Relaxed structures: Fm-3m Pt(111) on Pnma SrCaSn(001)

13 cells of Pt(111) on 2 of SrCaSn(001), with [13-4] along [1-10]; the film is strained by +2.5% and −3.1% in the plane and +0.6% along its normal. The learned potential PET-MAD placed the film on the substrate, for up to three pairs of terminations. DFT then relaxed up to 6 Å on each side of the interface, with the rest of the substrate held and the rest of the film rigid, and the same atoms of each slab alone.

The interface (Ca20Pt78Sn20Sr20), relaxed in r2SCAN+rVV10:
138
Lattice="5.1412 8.4172 0 -5.1412 8.4172 0 0 0 50.4" pbc="T T F"
Sr -1.285 3.979 7.35
Sr -1.285 12.396 7.35
Sn -3.855 10.487 8.08
Sn 1.286 10.487 8.08
Ca -3.862 7.352 8.181
Ca 1.28 7.352 8.181
Ca -1.286 9.602 9.646
Ca 3.856 9.602 9.646
Sn -1.289 6.388 9.915
Sn 3.852 6.388 9.915
Sr 1.285 4.063 10.733
Sr 1.285 12.48 10.733
Sr -3.855 8.272 11.986
Sr 1.287 8.272 11.986
Sn -1.285 2.221 12.713
Sn -1.285 10.638 12.713
Ca -1.285 5.463 13.086
Ca -1.285 13.88 13.086
Ca 1.285 2.954 14.446
Ca 1.285 11.371 14.446
Sn 1.285 6.196 14.819
Sn 1.285 14.613 14.819
Sr -1.285 8.599 15.518
Sr 3.856 8.599 15.518
Sr -1.285 4.39 16.818
Sr -1.285 12.808 16.818
Sn -3.856 10.405 17.517
Sn 1.285 10.405 17.517
Ca -3.856 7.162 17.89
Ca 1.285 7.162 17.89
Ca -1.285 9.672 19.25
Ca 3.856 9.672 19.25
Sn -1.285 6.43 19.623
Sn 3.856 6.43 19.623
Sr 1.285 4.027 20.321
Sr 1.285 12.444 20.321
Sr -3.856 8.235 21.622
Sr 1.285 8.235 21.622
Sn -1.285 2.221 22.32
Sn -1.285 10.638 22.32
Ca -1.285 5.463 22.693
Ca -1.285 13.88 22.693
Ca 1.285 2.954 24.053
Ca 1.285 11.371 24.053
Sn 1.285 6.196 24.426
Sn 1.285 14.613 24.426
Sr -1.265 8.564 25.256
Sr 3.86 8.553 25.377
Sr -1.281 12.945 26.155
Sr -1.308 4.478 26.257
Sn 1.29 10.322 26.997
Sn -3.796 10.382 26.98
Ca -3.64 7.92 28.981
Ca 1.061 7.994 29.129
Ca -1.342 10.106 29.095
Ca -1.118 1.859 29.215
Sr 1.525 4.317 29.251
Sr 0.95 12.604 29.268
Sn -1.39 5.773 29.502
Sn 3.876 6.738 29.474
Pt -2.233 8.655 31.443
Pt 0.978 2.184 31.479
Pt -1.045 4.041 31.534
Pt -3.108 6.093 31.541
Pt 0.449 9.36 31.534
Pt 0.068 16.503 31.466
Pt -0.226 6.732 31.63
Pt 2.428 7.351 31.626
Pt -1.496 11.283 31.582
Pt -0.659 13.809 31.684
Pt 3.18 9.927 31.784
Pt 1.297 11.85 31.901
Pt 1.711 4.756 31.966
Pt -3.819 9.036 33.848
Pt -0.62 2.586 33.919
Pt -1.852 7.129 33.915
Pt 0.936 7.754 33.948
Pt -1.058 9.68 33.943
Pt 0.578 14.878 33.91
Pt -2.604 4.522 34.001
Pt 0.078 5.192 34.023
Pt 3.732 8.4 33.993
Pt -3.026 11.593 34.044
Pt -0.308 12.293 34.038
Pt 2.935 5.842 34.075
Pt 1.691 10.316 34.095
Pt -0.219 1.066 36.233
Pt -3.412 7.536 36.213
Pt -0.643 8.176 36.237
Pt -2.622 10.101 36.245
Pt 0.531 3.65 36.26
Pt -1.451 5.602 36.259
Pt 1.325 6.24 36.274
Pt 4.137 6.894 36.263
Pt 2.134 8.808 36.28
Pt 0.128 10.767 36.286
Pt 2.939 11.412 36.27
Pt -1.837 12.713 36.298
Pt 0.946 13.363 36.259
Pt 0.942 2.144 38.513
Pt -1.036 4.086 38.513
Pt 1.732 4.734 38.513
Pt -3.013 6.029 38.513
Pt -0.245 6.676 38.513
Pt 2.523 7.324 38.513
Pt -2.222 8.619 38.513
Pt 0.546 9.266 38.513
Pt 3.314 9.914 38.513
Pt -1.431 11.209 38.513
Pt 1.337 11.856 38.513
Pt -0.64 13.799 38.513
Pt 0.151 16.388 38.513
Pt -0.631 2.561 40.771
Pt -2.609 4.503 40.771
Pt 0.159 5.151 40.771
Pt 2.928 5.798 40.771
Pt -1.818 7.093 40.771
Pt 0.95 7.741 40.771
Pt 3.719 8.388 40.771
Pt -3.795 9.036 40.771
Pt -1.027 9.683 40.771
Pt 1.741 10.331 40.771
Pt -3.004 11.626 40.771
Pt -0.236 12.273 40.771
Pt 0.555 14.863 40.771
Pt -0.233 1.04 43.07
Pt 0.558 3.63 43.07
Pt -1.419 5.572 43.07
Pt 1.349 6.22 43.07
Pt 4.117 6.867 43.07
Pt -3.397 7.515 43.07
Pt -0.628 8.162 43.07
Pt 2.14 8.81 43.07
Pt -2.606 10.105 43.07
Pt 0.163 10.752 43.07
Pt 2.931 11.4 43.07
Pt -1.815 12.695 43.07
Pt 0.954 13.342 43.07

The strained slab of Fm-3m Pt(111) alone (Pt78), relaxed in r2SCAN+rVV10:
78
Lattice="5.1412 8.4172 0 -5.1412 8.4172 0 0 0 25.6" pbc="T T F"
Pt 0.904 2.194 7.14
Pt -1.074 4.136 7.14
Pt 1.695 4.784 7.14
Pt -3.051 6.079 7.14
Pt -0.282 6.726 7.14
Pt 2.486 7.374 7.14
Pt -2.259 8.669 7.14
Pt 0.508 9.316 7.14
Pt 3.277 9.963 7.14
Pt -1.468 11.259 7.14
Pt 1.3 11.906 7.14
Pt -0.677 13.849 7.14
Pt 0.114 16.438 7.14
Pt -0.66 2.587 9.432
Pt -2.637 4.529 9.432
Pt 0.131 5.176 9.432
Pt 2.9 5.824 9.432
Pt -1.846 7.119 9.432
Pt 0.922 7.766 9.432
Pt 3.69 8.414 9.432
Pt -3.823 9.062 9.432
Pt -1.055 9.709 9.433
Pt 1.713 10.356 9.432
Pt -3.032 11.652 9.432
Pt -0.264 12.299 9.432
Pt 0.527 14.889 9.432
Pt -0.235 1.041 11.683
Pt 0.556 3.631 11.683
Pt -1.421 5.573 11.683
Pt 1.347 6.221 11.683
Pt 4.115 6.868 11.683
Pt -3.399 7.516 11.683
Pt -0.631 8.163 11.683
Pt 2.138 8.811 11.683
Pt -2.608 10.106 11.683
Pt 0.16 10.753 11.683
Pt 2.929 11.401 11.683
Pt -1.817 12.696 11.683
Pt 0.951 13.343 11.683
Pt 0.975 2.106 13.927
Pt -1.003 4.048 13.927
Pt 1.766 4.696 13.927
Pt -2.98 5.991 13.927
Pt -0.212 6.638 13.927
Pt 2.557 7.286 13.927
Pt -2.189 8.581 13.927
Pt 0.579 9.228 13.927
Pt 3.347 9.876 13.927
Pt -1.398 11.171 13.927
Pt 1.37 11.818 13.927
Pt -0.607 13.76 13.927
Pt 0.184 16.35 13.927
Pt -0.598 2.523 16.185
Pt -2.576 4.465 16.185
Pt 0.193 5.112 16.185
Pt 2.961 5.76 16.185
Pt -1.785 7.055 16.185
Pt 0.984 7.702 16.185
Pt 3.752 8.35 16.185
Pt -3.762 8.997 16.185
Pt -0.994 9.645 16.185
Pt 1.774 10.292 16.185
Pt -2.971 11.587 16.185
Pt -0.203 12.235 16.185
Pt 0.588 14.825 16.185
Pt -0.2 1.002 18.484
Pt 0.591 3.592 18.484
Pt -1.386 5.534 18.484
Pt 1.382 6.182 18.484
Pt 4.15 6.829 18.484
Pt -3.364 7.477 18.484
Pt -0.595 8.124 18.484
Pt 2.173 8.772 18.484
Pt -2.573 10.067 18.484
Pt 0.196 10.714 18.484
Pt 2.964 11.362 18.484
Pt -1.782 12.657 18.484
Pt 0.987 13.304 18.484
